Relaxed surfaces of Mg2B2C2BeSi (P3m1)

Miller indices refer to the conventional cell with roughly a = 3.1 Å, c = 8.9 Å. A slab's termination, or an adsorbate's site, needn't be the most stable one. Unless it was free, the lattice is the bulk crystal's, which may come from another functional.

A (0001) slab (8 B, 4 Be, 8 C, 8 Mg and 4 Si atoms), relaxed in r2SCAN with the first 18 atoms held:
32
Lattice="3.1046 0 0 0 5.3774 0 0 0 32.6501" pbc="T T F"
C 0 1.792 12.137
C 1.552 4.481 12.137
Be 1.552 0.896 12.384
Be 0 3.585 12.384
Si 0 1.792 13.992
Si 1.552 4.481 13.992
C 1.552 0.896 14.642
C 0 3.585 14.642
Mg 0 0 16.325
Mg 1.552 2.689 16.325
B 1.552 0.896 18.027
B 0 1.792 18.008
B 0 3.585 18.027
B 1.552 4.481 18.008
Mg 0 0 19.819
Mg 1.552 2.689 19.819
C 0 1.792 21.302
C 1.552 4.481 21.302
Mg 0 5.357 7.39
B 1.552 0.959 8.857
B 0 1.807 8.85
B 0 3.568 8.885
B 1.552 4.402 8.868
Mg 1.552 2.687 10.641
Mg 0 5.374 10.646
Be 1.552 0.9 21.566
Be 0 3.578 21.562
Si 0 1.748 23.134
Si 1.552 4.513 23.228
C 1.552 0.92 23.729
C 0 3.542 23.806
Mg 1.552 2.608 25.195

A (0001) slab (4 B, 2 Be, 4 C, 4 Mg and 2 Si atoms), relaxed in r2SCAN with the first 7 atoms held:
16
Lattice="3.1046 0 0 -1.5523 2.6887 0 0 0 30.9672" pbc="T T F"
C 0 1.792 12.137
Be 1.552 0.896 12.384
Si 0 1.792 13.992
C 1.552 0.896 14.642
Mg 0 0 16.325
B 1.552 0.896 18.027
B 0 1.792 18.008
Mg 0 0 7.195
B 1.552 0.896 8.86
B 0 1.792 8.851
Mg 0 0 10.656
Mg 0 0 19.852
C 0 1.792 21.271
Be 1.552 0.896 21.659
Si 0 1.792 23.318
C 1.552 0.896 23.597

A (01-12) slab (10 B, 5 Be, 10 C, 10 Mg and 5 Si atoms), relaxed in r2SCAN with the first 14 atoms held:
40
Lattice="3.1046 0 0 0 10.6261 0 0 0 25.1825" pbc="T T F"
B 0 0.963 10.529
Be 1.552 5.362 11.065
Si 1.552 7.655 11.798
B 0 1.854 12.085
C 0 8.67 12.242
Mg 1.552 10.575 12.163
Mg 0 4.323 12.714
C 1.552 6.055 12.737
B 1.552 2.324 12.848
Be 0 6.723 13.384
Si 0 9.016 14.117
B 1.552 3.215 14.404
Mg 0 1.309 14.482
C 1.552 10.031 14.561
Si 1.552 5.001 7.249
Mg 1.552 7.959 7.528
C 0 6.008 7.56
B 0 9.873 7.685
Mg 0 1.656 7.972
C 1.552 3.377 8.014
B 1.552 10.284 8.119
Be 0 4.009 8.698
Si 0 6.311 9.478
B 1.552 0.56 9.834
C 1.552 7.311 9.923
Mg 0 9.225 9.922
Mg 1.552 2.952 10.434
C 0 4.696 10.392
Mg 1.552 5.717 14.989
B 0 3.644 15.107
C 0 7.423 15.063
Be 1.552 8.14 15.684
Si 1.552 10.439 16.43
C 0 0.714 16.883
Mg 1.552 2.428 16.939
B 0 4.525 16.869
B 1.552 4.811 17.211
Mg 0 7.133 17.321
C 1.552 8.811 17.441
Be 0 9.568 17.797

A (01-13) slab (12 B, 6 Be, 12 C, 12 Mg and 6 Si atoms), relaxed in r2SCAN with the first 18 atoms held:
48
Lattice="3.1046 0 0 -1.5523 12.209 0 0 0 26.4553" pbc="T T F"
B 0 1.233 11.222
Si 1.552 8.045 11.197
C 0 9.125 11.44
C 1.552 6.652 12.422
B 0 2.403 12.58
Mg 0 4.947 12.729
Be 0 7.43 12.931
Mg 1.552 0.548 13.019
B 1.552 3.009 13.24
Si 0 9.821 13.215
C 1.552 10.901 13.458
C 0 8.428 14.441
B 1.552 4.179 14.598
Mg 1.552 6.723 14.747
Be 1.552 9.206 14.95
Mg 0 2.324 15.038
Si 1.552 11.597 15.233
B 0 4.786 15.259
Si 1.552 4.512 7.28
C 0 5.398 7.489
C 1.552 3.019 8.29
Mg 0 1.481 8.505
Be 0 3.911 8.788
B 1.552 11.283 8.784
Si 0 6.356 9.075
Mg 0 9.178 9.066
B 0 11.668 9.068
C 1.552 7.441 9.395
C 0 4.931 10.361
B 1.552 0.684 10.624
Mg 1.552 3.212 10.658
Be 1.552 5.67 10.882
Mg 1.552 10.964 11.123
C 1.552 0.425 15.452
C 1.552 10.224 16.476
B 0 5.94 16.666
Mg 0 8.564 16.751
Be 0 11.057 16.939
Si 1.552 1.247 17.185
Mg 1.552 3.923 17.191
B 1.552 6.388 17.257
C 0 2.226 17.421
C 0 12.103 18.513
Be 0 0.713 18.703
Mg 1.552 10.461 18.774
B 1.552 7.942 18.93
B 0 8.321 19.146
Mg 0 5.965 19.213

A (01-11) slab (8 B, 4 Be, 8 C, 8 Mg and 4 Si atoms), relaxed in r2SCAN with the first 13 atoms held:
32
Lattice="3.1046 0 0 -1.5523 9.5513 0 0 0 24.5029" pbc="T T F"
B 1.552 1.324 10.595
Si 1.552 6.751 10.871
Mg 0 3.296 10.95
C 1.552 4.971 11.393
C 0 7.627 11.547
Mg 1.552 9.494 11.934
Be 0 5.461 12.183
B 1.552 1.81 12.32
B 0 2.081 13.175
Mg 1.552 4.053 13.53
Si 0 7.508 13.45
C 0 5.728 13.973
C 1.552 8.384 14.127
B 1.552 0.646 7.525
B 0 0.733 7.921
Mg 1.552 2.796 8.249
Si 0 6.04 8.376
C 0 4.305 8.74
C 1.552 6.883 8.954
Mg 0 8.716 9.289
Be 1.552 4.807 9.57
B 0 1.114 9.788
Mg 1.552 0.626 14.519
Be 1.552 6.223 14.786
B 0 2.575 14.957
B 1.552 2.773 15.649
Si 1.552 8.324 16.056
Mg 0 4.811 16.22
C 1.552 6.51 16.633
C 0 9.108 16.683
Mg 0 1.294 17.05
Be 0 7.135 17.15
